Relaxed structures from a DFT study of Co on Hf's site in free-standing monolayer 1T-HfS2

They can include metastable forms and reference structures, such as a clean host or a free molecule. Learned potentials proposed many of the starting structures, and made any amorphous part.

A slab (CoHf35S72, charge +1), relaxed in HSE06:
108
Lattice="21.8967 0 0 -10.9484 18.9631 0 0 0 19" pbc="T T F"
S 18.23 4.187 7.886
S 20.187 0.806 8.046
S 16.422 1.006 8.033
S 14.606 4.182 8.04
S 0.125 4.251 7.968
S -1.832 7.396 7.975
S 1.879 7.403 8.027
S 16.43 7.356 8.015
S 14.593 10.537 8.048
S -3.666 10.558 8.034
S -0.007 10.562 8.028
S 7.28 16.792 8.041
S 9.073 1.046 8.138
S 12.756 1.032 8.09
S 7.298 4.197 8.14
S 10.946 4.192 8.094
S 3.747 4.253 8.06
S 5.52 7.386 8.067
S 9.134 7.354 8.087
S 12.777 7.352 8.054
S 3.665 10.55 8.053
S 7.309 10.525 8.06
S 10.95 10.513 8.056
S -5.508 13.742 8.087
S -1.854 13.724 8.077
S 1.809 13.709 8.066
S 5.466 13.688 8.067
S 9.112 13.664 8.051
S 12.758 13.715 8.075
S 3.635 16.838 8.075
S -3.71 16.886 8.145
S -0.033 16.862 8.102
S 10.903 16.865 8.104
S -7.354 16.997 8.218
S 5.329 1.025 8.263
S 1.373 1.084 8.64
Hf 20.041 3.124 9.141
Hf 16.431 3.107 9.438
Hf -3.645 6.314 9.425
Hf -0.027 6.376 9.372
Hf -1.835 9.506 9.445
Hf 7.36 18.908 9.435
Hf 12.788 3.141 9.503
Hf 2.001 3.467 9.498
Hf 10.975 6.318 9.514
Hf 14.616 6.299 9.464
Hf 3.731 6.462 9.5
Hf 1.816 9.522 9.451
Hf 5.507 9.537 9.5
Hf 9.14 9.48 9.506
Hf 12.779 9.47 9.482
Hf 16.411 9.481 9.461
Hf -3.672 12.645 9.499
Hf 10.939 12.631 9.483
Hf 14.56 12.647 9.503
Hf -0.015 12.663 9.488
Hf 3.642 12.656 9.493
Hf 7.305 12.652 9.498
Hf -1.852 15.808 9.538
Hf 1.813 15.802 9.517
Hf 5.471 15.789 9.513
Hf 9.114 15.784 9.497
Co 10.764 18.639 9.5
Hf 3.675 18.932 9.497
Hf 0.007 18.952 9.541
Hf 7.291 0 9.577
Hf 5.535 3.164 9.629
Hf 9.15 3.163 9.557
Hf 7.339 6.332 9.551
Hf -5.524 15.782 9.561
Hf 12.697 15.825 9.559
Hf -7.316 18.916 9.858
S 0.254 1.73 10.359
S -1.776 5.126 10.738
S 18.4 2.127 10.78
S 14.657 2.1 10.913
S 16.479 5.229 10.857
S 12.813 5.255 10.925
S 1.809 5.37 10.939
S -3.63 8.38 10.865
S -0.013 8.418 10.862
S 7.305 8.449 10.948
S 10.968 8.422 10.935
S 14.619 8.403 10.899
S 3.638 8.474 10.934
S -5.485 11.563 10.912
S -1.842 11.575 10.909
S 1.805 11.588 10.914
S 5.463 11.592 10.938
S 9.122 11.578 10.93
S 12.764 11.567 10.923
S -0.02 14.742 10.947
S 3.633 14.74 10.942
S 7.28 14.723 10.944
S -9.397 17.882 10.949
S 5.502 17.906 10.921
S 9.154 17.872 10.892
S 7.321 2.111 11.027
S 10.977 2.104 10.968
S 3.618 2.233 11.03
S 5.472 5.328 10.974
S 9.15 5.275 10.974
S -7.34 14.725 10.965
S -3.682 14.74 10.962
S 10.903 14.699 10.953
S -1.844 17.907 10.988
S 1.83 17.906 10.952
S -5.49 17.881 11.114

A slab (CoHf35S72, charge +1, net moment 4 μB), relaxed in HSE06:
108
Lattice="21.8967 0 0 -10.9484 18.9631 0 0 0 19" pbc="T T F"
S 20.064 0.898 7.92
S 18.207 4.214 7.875
S 16.376 1.029 7.991
S 14.591 4.196 8.032
S 0.126 4.261 7.952
S -1.835 7.397 7.979
S 1.877 7.401 8.027
S 16.423 7.362 8.025
S 3.667 10.544 8.047
S -3.669 10.555 8.041
S -0.008 10.557 8.023
S 1.806 13.706 8.046
S 3.623 16.842 8.041
S 7.298 16.773 8.015
S 12.738 1.042 8.07
S 9.065 1.051 8.127
S 3.751 4.249 8.062
S 7.294 4.203 8.142
S 10.936 4.203 8.092
S 5.518 7.389 8.072
S 9.13 7.365 8.101
S 12.77 7.362 8.068
S 7.316 10.529 8.069
S 10.95 10.524 8.088
S 14.59 10.533 8.071
S -5.509 13.737 8.103
S -1.858 13.719 8.071
S 5.474 13.678 8.053
S 9.13 13.662 8.064
S 12.766 13.712 8.133
S 10.955 16.774 8.078
S -3.715 16.88 8.141
S -0.04 16.862 8.083
S 5.321 1.017 8.271
S -7.364 16.982 8.258
S 1.389 1.103 8.65
Hf 20.034 3.124 9.096
Hf 7.323 18.944 9.339
Hf 16.42 3.122 9.422
Hf -3.643 6.313 9.43
Hf -0.028 6.365 9.377
Hf -1.834 9.499 9.447
Hf 1.811 9.516 9.446
Hf 12.776 3.145 9.495
Hf 1.989 3.451 9.502
Hf 10.969 6.315 9.524
Hf 14.613 6.301 9.471
Hf 3.719 6.446 9.504
Hf 5.495 9.522 9.502
Hf 9.141 9.475 9.532
Hf 12.783 9.463 9.508
Hf 16.416 9.476 9.477
Hf -3.667 12.64 9.504
Hf 7.286 12.623 9.502
Hf 10.96 12.618 9.534
Hf 14.575 12.637 9.528
Hf -0.018 12.659 9.477
Hf 3.632 12.657 9.471
Hf 9.071 15.716 9.501
Hf -1.853 15.808 9.529
Hf 1.8 15.804 9.494
Hf 5.444 15.803 9.469
Co 10.674 18.485 9.506
Hf 3.653 18.942 9.476
Hf -0.006 18.956 9.524
Hf 7.283 0.003 9.573
Hf 5.522 3.161 9.628
Hf 9.14 3.162 9.555
Hf 7.333 6.328 9.558
Hf -5.51 15.784 9.577
Hf 12.741 15.811 9.659
Hf -7.318 18.917 9.9
S 0.256 1.757 10.354
S 18.386 2.117 10.742
S -1.784 5.118 10.731
S 14.648 2.099 10.897
S 16.472 5.224 10.859
S 12.807 5.252 10.929
S 1.801 5.375 10.943
S -3.626 8.379 10.875
S -0.011 8.42 10.862
S 14.62 8.398 10.918
S 3.637 8.476 10.934
S -5.469 11.555 10.931
S -1.832 11.575 10.909
S 1.81 11.592 10.902
S 5.457 11.603 10.935
S -0.013 14.743 10.933
S 3.635 14.748 10.915
S 7.263 14.741 10.94
S 1.823 17.904 10.93
S 5.492 17.915 10.868
S 9.045 17.878 10.925
S 7.32 2.11 11.024
S 10.973 2.101 10.959
S 5.468 5.328 10.978
S 9.144 5.272 10.98
S 7.295 8.45 10.957
S 10.964 8.418 10.956
S 9.106 11.581 10.951
S 12.771 11.56 10.962
S -7.3 14.699 11.01
S -3.665 14.736 10.968
S 10.875 14.707 10.987
S -1.84 17.905 10.976
S 3.625 2.239 11.051
S -9.266 17.827 11.076
S -5.462 17.877 11.125

A slab (CoHf35S72, charge +1, net moment 2 μB), relaxed in HSE06:
108
Lattice="21.8967 0 0 -10.9484 18.9631 0 0 0 19" pbc="T T F"
S 19.885 1.081 7.647
S 18.122 4.303 7.839
S 16.3 1.054 7.937
S 0.166 4.241 7.978
S -1.836 7.411 8.013
S 7.333 16.713 8.01
S 12.72 1.05 8.122
S 3.764 4.229 8.136
S 14.539 4.229 8.062
S 1.888 7.393 8.079
S 16.39 7.397 8.085
S 3.672 10.533 8.111
S -3.679 10.564 8.121
S -0.008 10.555 8.083
S 1.808 13.697 8.104
S 5.484 13.657 8.105
S 3.618 16.836 8.071
S -0.044 16.862 8.15
S 9.067 1.055 8.212
S 7.286 4.196 8.24
S 10.915 4.213 8.176
S 5.52 7.375 8.155
S 9.123 7.366 8.203
S 12.747 7.383 8.163
S 7.321 10.515 8.16
S 10.951 10.54 8.218
S 14.572 10.554 8.186
S 9.157 13.642 8.181
S -5.52 13.736 8.223
S -1.861 13.716 8.153
S -3.718 16.87 8.239
S 12.763 13.752 8.313
S 5.336 1.009 8.373
S 10.989 16.848 8.372
S -7.384 16.951 8.415
S 1.35 1.037 8.67
Hf 19.969 3.118 8.957
Hf 18.288 0.033 9.131
Hf 16.401 3.143 9.389
Hf -0.042 6.347 9.404
Hf 2.002 3.418 9.547
Hf 14.603 6.311 9.537
Hf 18.247 6.311 9.459
Hf -1.834 9.493 9.505
Hf 1.809 9.505 9.502
Hf -0.009 12.652 9.543
Hf 3.639 12.653 9.53
Hf 1.816 15.801 9.541
Hf 5.462 15.815 9.487
Hf 3.668 18.944 9.503
Hf 12.774 3.145 9.554
Hf 9.146 3.162 9.649
Hf 10.964 6.315 9.624
Hf 3.71 6.439 9.571
Hf 5.492 9.52 9.579
Hf 9.133 9.473 9.638
Hf 12.774 9.464 9.631
Hf 16.417 9.469 9.563
Hf -3.657 12.633 9.598
Hf 7.285 12.631 9.58
Hf 9.072 15.73 9.602
Hf -1.833 15.803 9.612
Hf 0.008 18.955 9.593
Hf 7.302 -0.002 9.663
Hf 5.532 3.155 9.73
Hf 7.325 6.326 9.656
Hf 10.946 12.617 9.694
Hf 14.586 12.618 9.665
Hf -5.482 15.775 9.699
Hf 12.785 15.764 9.904
Co 10.993 18.425 9.941
Hf -7.285 18.9 10.009
S 0.136 1.73 10.276
S 18.391 2.1 10.64
S -1.809 5.094 10.701
S 5.57 17.961 10.816
S 14.671 2.106 10.914
S 16.47 5.204 10.884
S -3.623 8.373 10.932
S -0.012 8.394 10.906
S 9.037 17.931 10.86
S 10.983 2.097 11.036
S 12.81 5.245 11.004
S 1.783 5.342 10.98
S 14.626 8.387 11.011
S 3.623 8.462 11.001
S -5.45 11.546 11.038
S -1.816 11.562 10.981
S 1.816 11.582 10.961
S 5.444 11.596 11.007
S 0.01 14.738 10.999
S 7.229 14.743 11.005
S 3.654 14.759 10.953
S 1.851 17.905 10.976
S 7.323 2.105 11.123
S 3.587 2.233 11.128
S 5.451 5.321 11.066
S 9.138 5.267 11.077
S 7.278 8.444 11.053
S 10.953 8.411 11.066
S 12.777 11.549 11.098
S 9.078 11.574 11.068
S -3.634 14.728 11.07
S -1.818 17.901 11.057
S -7.242 14.673 11.183
S 10.848 14.702 11.151
S -5.424 17.881 11.23
S -9.105 17.809 11.353

A slab (CoHf35S72, net moment 1 μB), relaxed in HSE06:
108
Lattice="21.8967 0 0 -10.9484 18.9631 0 0 0 19" pbc="T T F"
S 7.295 4.211 8.047
S 10.949 4.21 8.05
S 9.121 7.378 8.05
S 1.685 0.971 8.14
S 5.447 1.042 8.052
S 9.117 1.042 8.062
S 12.782 1.042 8.066
S 16.45 1.041 8.059
S 20.209 0.972 8.141
S 0 4.213 8.062
S 3.627 4.194 8.05
S 14.603 4.21 8.05
S 18.269 4.194 8.052
S -1.818 7.37 8.073
S 1.819 7.371 8.073
S 5.463 7.374 8.06
S 12.776 7.377 8.05
S 16.434 7.373 8.06
S -3.645 10.538 8.076
S 0.001 10.536 8.082
S 3.646 10.54 8.079
S 7.296 10.549 8.066
S 10.948 10.542 8.055
S 14.601 10.548 8.063
S -5.476 13.703 8.079
S -1.824 13.696 8.084
S 1.827 13.697 8.088
S 5.476 13.705 8.086
S 9.129 13.725 8.063
S 12.767 13.724 8.06
S 0.002 16.85 8.082
S -7.3 16.854 8.068
S -3.656 16.852 8.078
S 3.658 16.852 8.086
S 7.299 16.854 8.075
S 10.947 17.016 8.146
Co -0.001 0 9.492
Hf 3.61 -0.001 9.493
Hf 7.284 0 9.496
Hf 10.949 0 9.501
Hf 14.613 0 9.504
Hf 18.287 0.001 9.499
Hf -1.804 3.125 9.492
Hf 1.804 3.127 9.491
Hf 5.46 3.152 9.475
Hf 9.119 3.159 9.48
Hf 12.777 3.159 9.483
Hf 16.435 3.153 9.478
Hf -3.641 6.307 9.493
Hf 0 6.306 9.509
Hf 3.642 6.308 9.492
Hf 7.296 6.318 9.479
Hf 10.949 6.321 9.478
Hf 14.602 6.318 9.481
Hf -5.474 9.481 9.496
Hf -1.824 9.477 9.51
Hf 1.824 9.477 9.511
Hf 5.474 9.481 9.499
Hf 9.125 9.485 9.486
Hf 12.773 9.486 9.484
Hf -3.653 12.645 9.513
Hf 0 12.642 9.519
Hf 3.653 12.645 9.52
Hf -7.306 12.654 9.5
Hf 7.307 12.654 9.504
Hf 10.948 12.656 9.486
Hf -9.143 15.835 9.499
Hf -5.487 15.81 9.515
Hf -1.829 15.804 9.516
Hf 1.829 15.804 9.521
Hf 5.487 15.811 9.524
Hf 9.142 15.837 9.504
S 0.001 1.947 10.844
S -9.265 17.993 10.845
S 9.265 17.993 10.85
S 3.648 2.107 10.92
S 7.29 2.11 10.914
S 10.947 2.114 10.919
S 14.606 2.112 10.919
S 18.25 2.108 10.924
S -1.818 5.237 10.932
S 1.819 5.237 10.932
S 5.472 5.259 10.912
S 9.122 5.267 10.911
S 12.774 5.268 10.913
S 16.425 5.26 10.915
S -3.653 8.415 10.93
S 0 8.42 10.941
S 3.653 8.413 10.931
S 7.303 8.423 10.919
S 10.949 8.427 10.915
S 14.595 8.424 10.918
S -5.486 11.59 10.933
S -1.829 11.585 10.945
S 1.827 11.584 10.948
S 5.487 11.589 10.938
S 9.131 11.592 10.923
S 12.768 11.593 10.921
S -7.321 14.77 10.94
S -3.656 14.752 10.945
S -0.001 14.752 10.95
S 7.324 14.768 10.947
S 10.95 14.751 10.93
S -5.504 17.921 10.936
S -1.835 17.92 10.934
S 1.832 17.92 10.939
S 5.504 17.922 10.944
S 3.655 14.751 10.953

A slab (CoHf35S72, net moment 3 μB), relaxed in HSE06:
108
Lattice="21.8967 0 0 -10.9484 18.9631 0 0 0 19" pbc="T T F"
S 20.031 1.077 7.909
S 12.758 1.049 8.046
S 16.378 1.063 7.978
S 0.036 4.213 8.014
S 10.928 4.217 8.049
S 14.569 4.231 8.015
S 18.217 4.248 7.978
S 12.761 7.391 8.049
S 16.419 7.39 8.047
S 7.317 16.826 8.014
S 5.423 1.013 8.133
S 9.107 1.044 8.077
S 3.634 4.181 8.073
S 7.28 4.203 8.07
S -1.819 7.379 8.051
S 1.825 7.368 8.064
S 5.461 7.37 8.066
S 9.111 7.382 8.059
S -3.646 10.545 8.077
S 0.004 10.535 8.073
S 3.648 10.536 8.069
S 7.296 10.549 8.066
S 10.948 10.557 8.07
S 14.598 10.555 8.077
S -5.47 13.714 8.114
S -1.826 13.696 8.093
S 1.826 13.692 8.073
S 5.48 13.698 8.063
S 9.144 13.726 8.073
S 12.782 13.761 8.133
S -3.663 16.844 8.114
S -0.007 16.848 8.077
S 3.649 16.849 8.051
S 1.738 0.937 8.186
S -7.299 16.857 8.177
S 11.006 16.99 8.187
Hf 18.308 0.04 9.33
Hf 20.068 3.087 9.33
Hf 16.423 3.16 9.413
Hf 7.277 0 9.526
Hf 10.949 0 9.499
Hf 14.62 0.001 9.471
Co 21.891 0.004 9.491
Hf 1.773 3.072 9.499
Hf 5.444 3.135 9.508
Hf 9.11 3.158 9.495
Hf 12.769 3.159 9.465
Hf -3.638 6.301 9.471
Hf -0.006 6.283 9.49
Hf 3.63 6.286 9.498
Hf 7.284 6.316 9.491
Hf 10.941 6.325 9.481
Hf 14.597 6.325 9.465
Hf -5.474 9.481 9.498
Hf -1.82 9.469 9.5
Hf 1.828 9.466 9.505
Hf 5.474 9.481 9.498
Hf 9.121 9.497 9.491
Hf 12.769 9.494 9.495
Hf -3.648 12.638 9.532
Hf 0.008 12.637 9.514
Hf 3.665 12.647 9.505
Hf -7.309 12.661 9.526
Hf 7.319 12.676 9.498
Hf 10.955 12.68 9.507
Hf -1.82 15.804 9.532
Hf 1.838 15.805 9.501
Hf 5.504 15.827 9.489
Hf 9.174 15.892 9.499
Hf -5.474 15.803 9.585
Hf -9.118 15.875 9.67
Hf -7.359 18.922 9.67
S -0.058 1.973 10.813
S 18.249 2.106 10.821
S 9.21 18.026 10.812
S 7.3 2.114 10.946
S 10.955 2.115 10.92
S 14.612 2.119 10.884
S -1.833 5.204 10.865
S 1.804 5.238 10.925
S 16.419 5.249 10.884
S 5.469 5.265 10.933
S 9.122 5.271 10.922
S 12.774 5.267 10.903
S -3.649 8.409 10.92
S 0.001 8.407 10.926
S 3.652 8.414 10.929
S 7.3 8.427 10.926
S 10.945 8.428 10.922
S 14.595 8.418 10.92
S -1.811 11.572 10.947
S 1.838 11.581 10.937
S 5.488 11.593 10.929
S 9.123 11.594 10.933
S 12.767 11.584 10.946
S 0.021 14.746 10.947
S 3.668 14.759 10.926
S 7.314 14.781 10.924
S 1.842 17.919 10.92
S 5.525 17.949 10.865
S 3.632 2.138 10.984
S -5.471 11.573 10.95
S -7.267 14.714 11.02
S -3.619 14.732 10.982
S 10.913 14.749 10.984
S -5.428 17.9 11.02
S -1.809 17.914 10.951
S -9.08 17.885 11.091

A slab (CoHf35S72, charge -1), relaxed in r2SCAN+rVV10:
108
Lattice="21.7999 0 0 -10.8999 18.8793 0 0 0 19" pbc="T T F"
S 7.259 4.191 8.04
S 10.9 4.189 8.041
S 14.541 4.191 8.041
S 9.078 7.345 8.041
S 12.722 7.345 8.041
S 10.9 10.497 8.04
S 1.667 0.962 8.12
S 5.416 1.031 8.055
S 9.074 1.034 8.06
S 12.726 1.035 8.06
S 16.383 1.031 8.055
S 20.131 0.964 8.12
S 0 4.191 8.068
S 3.601 4.175 8.055
S 18.199 4.175 8.055
S -1.804 7.337 8.083
S 1.804 7.337 8.083
S 5.433 7.341 8.06
S 16.367 7.341 8.06
S -3.624 10.493 8.082
S 0 10.488 8.092
S 3.625 10.493 8.081
S 7.259 10.504 8.059
S 14.541 10.504 8.06
S -5.448 13.648 8.083
S -1.817 13.635 8.092
S 1.817 13.635 8.092
S 5.448 13.649 8.082
S 9.085 13.674 8.055
S 12.716 13.674 8.055
S -7.27 16.783 8.067
S -3.644 16.773 8.083
S 0 16.772 8.081
S 3.644 16.774 8.083
S 7.271 16.784 8.067
S 10.9 16.954 8.12
Co -0.001 0 9.499
Hf 3.526 -0.001 9.5
Hf 7.228 0 9.5
Hf 10.9 0 9.5
Hf 14.571 0 9.502
Hf 18.27 0.002 9.498
Hf -1.764 3.054 9.5
Hf 1.762 3.054 9.499
Hf 5.417 3.127 9.463
Hf 9.072 3.14 9.475
Hf 12.726 3.14 9.476
Hf 16.381 3.13 9.464
Hf -3.614 6.26 9.5
Hf 0 6.256 9.536
Hf 3.614 6.26 9.5
Hf 7.255 6.287 9.475
Hf 10.9 6.293 9.469
Hf 14.544 6.288 9.476
Hf -5.45 9.44 9.5
Hf -1.817 9.427 9.525
Hf 1.817 9.427 9.525
Hf 5.45 9.44 9.5
Hf 9.083 9.452 9.475
Hf 12.717 9.453 9.475
Hf -7.285 12.619 9.501
Hf -3.644 12.592 9.525
Hf 0 12.586 9.532
Hf 3.645 12.592 9.525
Hf 7.287 12.62 9.498
Hf 10.899 12.623 9.463
Hf -1.828 15.739 9.525
Hf 1.827 15.739 9.525
Hf -5.483 15.752 9.535
Hf 5.481 15.751 9.535
Hf 9.135 15.829 9.501
Hf 12.662 15.822 9.499
S 0 1.925 10.878
S 3.629 2.095 10.932
S 7.256 2.106 10.917
S 10.9 2.107 10.919
S 14.544 2.106 10.918
S 18.17 2.096 10.932
S -1.816 5.206 10.944
S 1.815 5.205 10.944
S 5.452 5.231 10.917
S 9.083 5.244 10.909
S 12.717 5.244 10.909
S 16.348 5.231 10.917
S -3.641 8.376 10.941
S 3.641 8.375 10.94
S 7.275 8.386 10.919
S 10.9 8.391 10.908
S 14.525 8.386 10.919
S -5.467 11.538 10.941
S 5.468 11.539 10.94
S 9.096 11.543 10.916
S 12.704 11.543 10.917
S -7.299 14.704 10.945
S 7.3 14.705 10.943
S 10.9 14.689 10.932
S -5.484 17.848 10.944
S -1.826 17.845 10.94
S 1.826 17.845 10.941
S 5.484 17.849 10.944
S -9.233 17.916 10.877
S 9.232 17.918 10.878
S 0 8.381 10.96
S -1.822 11.534 10.96
S 1.822 11.534 10.959
S -3.641 14.688 10.959
S 0 14.69 10.959
S 3.642 14.689 10.96

A slab (CoHf35S72, charge -1, net moment 2 μB), relaxed in r2SCAN+rVV10:
108
Lattice="21.7999 0 0 -10.8999 18.8793 0 0 0 19" pbc="T T F"
S 19.966 1.059 7.912
S 12.702 1.041 8.042
S 16.311 1.053 7.973
S 0.038 4.195 8.011
S 10.88 4.198 8.043
S 14.507 4.211 8.007
S 18.144 4.228 7.973
S -1.808 7.347 8.049
S 12.705 7.359 8.043
S 16.35 7.359 8.042
S 7.286 16.75 8.011
S 3.634 16.772 8.049
S 5.397 1.007 8.129
S 9.065 1.037 8.074
S 3.618 4.162 8.069
S 7.249 4.185 8.066
S 1.818 7.337 8.063
S 5.437 7.338 8.064
S 9.071 7.35 8.054
S -3.628 10.501 8.077
S 0.004 10.49 8.075
S 3.632 10.49 8.069
S 7.264 10.503 8.064
S 10.901 10.511 8.066
S 14.534 10.511 8.075
S -1.818 13.636 8.097
S 1.818 13.632 8.075
S 5.456 13.638 8.064
S -5.445 13.656 8.117
S 9.105 13.666 8.07
S 12.727 13.703 8.13
S -3.649 16.768 8.117
S -0.008 16.772 8.077
S 1.723 0.93 8.185
S -7.269 16.783 8.18
S 10.957 16.923 8.186
Hf 18.234 0.04 9.328
Hf 19.985 3.068 9.328
Hf 16.354 3.145 9.406
Co -0.002 0.002 9.498
Hf 7.241 0.001 9.528
Hf 10.9 0 9.499
Hf 14.559 0.001 9.47
Hf 1.764 3.056 9.499
Hf 5.418 3.121 9.504
Hf 9.07 3.144 9.494
Hf 12.715 3.144 9.46
Hf -3.62 6.272 9.47
Hf -0.006 6.255 9.494
Hf 3.613 6.258 9.499
Hf 7.252 6.288 9.49
Hf 10.894 6.297 9.478
Hf 14.535 6.297 9.46
Hf -5.449 9.44 9.499
Hf -1.813 9.427 9.504
Hf 1.82 9.425 9.509
Hf 5.45 9.44 9.499
Hf 9.08 9.455 9.49
Hf 12.713 9.454 9.495
Hf -7.279 12.608 9.529
Hf -3.635 12.584 9.539
Hf 0.006 12.583 9.52
Hf 3.648 12.592 9.509
Hf 7.288 12.623 9.499
Hf 10.906 12.625 9.505
Hf -1.815 15.736 9.539
Hf 1.83 15.737 9.504
Hf 5.481 15.758 9.494
Hf 9.136 15.826 9.5
Hf -5.455 15.736 9.593
Hf -9.085 15.81 9.672
Hf -7.337 18.84 9.672
S -0.056 1.959 10.814
S 18.169 2.097 10.819
S 9.176 17.95 10.814
S 7.266 2.108 10.949
S 10.908 2.108 10.921
S 14.549 2.112 10.882
S -1.826 5.178 10.869
S 1.795 5.214 10.929
S 5.444 5.242 10.935
S 9.082 5.248 10.924
S 12.718 5.244 10.902
S 16.345 5.224 10.882
S -3.634 8.369 10.924
S -0.001 8.37 10.933
S 3.636 8.377 10.934
S 7.268 8.39 10.929
S 10.896 8.39 10.924
S 14.529 8.38 10.922
S 1.829 11.531 10.945
S 5.464 11.543 10.935
S 9.083 11.544 10.936
S 12.708 11.533 10.95
S 3.651 14.696 10.933
S 7.282 14.718 10.93
S 1.835 17.843 10.924
S 5.503 17.873 10.869
S 3.614 2.131 10.987
S -5.449 11.521 10.957
S -1.805 11.521 10.955
S -7.243 14.652 11.027
S -3.606 14.669 10.992
S 0.02 14.683 10.955
S 10.862 14.685 10.988
S -5.411 17.827 11.026
S -1.802 17.839 10.956
S -9.066 17.82 11.088

A slab (CoHf35S72, charge -1, net moment 4 μB), relaxed in r2SCAN+rVV10:
108
Lattice="21.7999 0 0 -10.8999 18.8793 0 0 0 19" pbc="T T F"
S 5.446 1.042 8.046
S 3.625 4.194 8.046
S 7.267 4.195 8.041
S 10.903 4.192 8.045
S 14.54 4.192 8.048
S 9.083 7.346 8.044
S 12.722 7.345 8.046
S 10.901 10.496 8.047
S 1.778 1.025 8.064
S 9.083 1.039 8.058
S 12.723 1.038 8.063
S 16.367 1.034 8.069
S 20.04 1.003 8.098
S -0.006 4.197 8.058
S 18.185 4.182 8.06
S -1.809 7.34 8.077
S 1.807 7.343 8.073
S 5.442 7.346 8.056
S 16.362 7.342 8.061
S -3.627 10.492 8.076
S 0 10.489 8.084
S 3.626 10.493 8.076
S 7.261 10.498 8.061
S 14.539 10.5 8.06
S -5.448 13.642 8.076
S -1.816 13.635 8.084
S 1.816 13.635 8.086
S 5.446 13.644 8.081
S 9.079 13.656 8.068
S 12.714 13.659 8.059
S -7.268 16.774 8.057
S -3.636 16.774 8.073
S 0.001 16.773 8.077
S 3.639 16.774 8.082
S 7.268 16.782 8.08
S 10.887 16.853 8.095
Hf 3.557 0.005 9.474
Hf 7.24 0.001 9.496
Hf 10.9 0 9.5
Hf 14.56 0 9.507
Hf 18.242 -0.001 9.525
Hf -1.777 3.077 9.502
Hf 1.78 3.077 9.478
Hf 5.428 3.134 9.465
Hf 9.076 3.142 9.478
Hf 12.724 3.141 9.483
Hf 16.371 3.132 9.477
Hf -3.618 6.267 9.501
Hf 0.004 6.265 9.524
Hf 3.62 6.268 9.494
Hf 7.259 6.29 9.477
Hf 10.901 6.294 9.475
Hf 14.542 6.289 9.483
Hf -5.449 9.439 9.5
Hf -1.816 9.429 9.518
Hf 1.818 9.429 9.518
Hf 5.45 9.439 9.499
Hf 9.082 9.449 9.481
Hf 12.717 9.45 9.482
Hf -7.28 12.611 9.501
Hf -3.641 12.591 9.517
Hf 0 12.585 9.524
Hf 3.642 12.589 9.522
Hf 7.281 12.61 9.503
Hf 10.896 12.614 9.477
Hf -1.824 15.738 9.518
Hf 1.823 15.737 9.522
Hf 5.471 15.745 9.534
Hf -9.122 15.798 9.499
Hf -5.471 15.75 9.523
Hf 9.116 15.802 9.528
Co -10.897 18.872 9.516
S 0.012 2.033 10.913
S 3.634 2.096 10.921
S 7.262 2.106 10.919
S 10.9 2.106 10.924
S 14.537 2.107 10.928
S 18.168 2.104 10.944
S -1.814 5.223 10.942
S 1.823 5.223 10.932
S 5.455 5.236 10.918
S 9.085 5.245 10.913
S 12.717 5.246 10.916
S 16.348 5.237 10.925
S -3.639 8.381 10.94
S 3.64 8.381 10.937
S 7.274 8.386 10.923
S 10.901 8.39 10.915
S 14.528 8.388 10.924
S -5.462 11.538 10.94
S 5.459 11.533 10.942
S 9.092 11.536 10.927
S 12.709 11.539 10.924
S -7.285 14.698 10.941
S 10.908 14.682 10.943
S -5.466 17.845 10.932
S -1.821 17.841 10.939
S 1.818 17.839 10.944
S 9.118 17.849 10.944
S -9.134 17.874 10.912
S 0 8.384 10.953
S -1.822 11.535 10.953
S 1.818 11.533 10.955
S -3.639 14.687 10.952
S -0.002 14.687 10.955
S 3.634 14.683 10.959
S 7.275 14.684 10.954
S 5.456 17.837 10.955
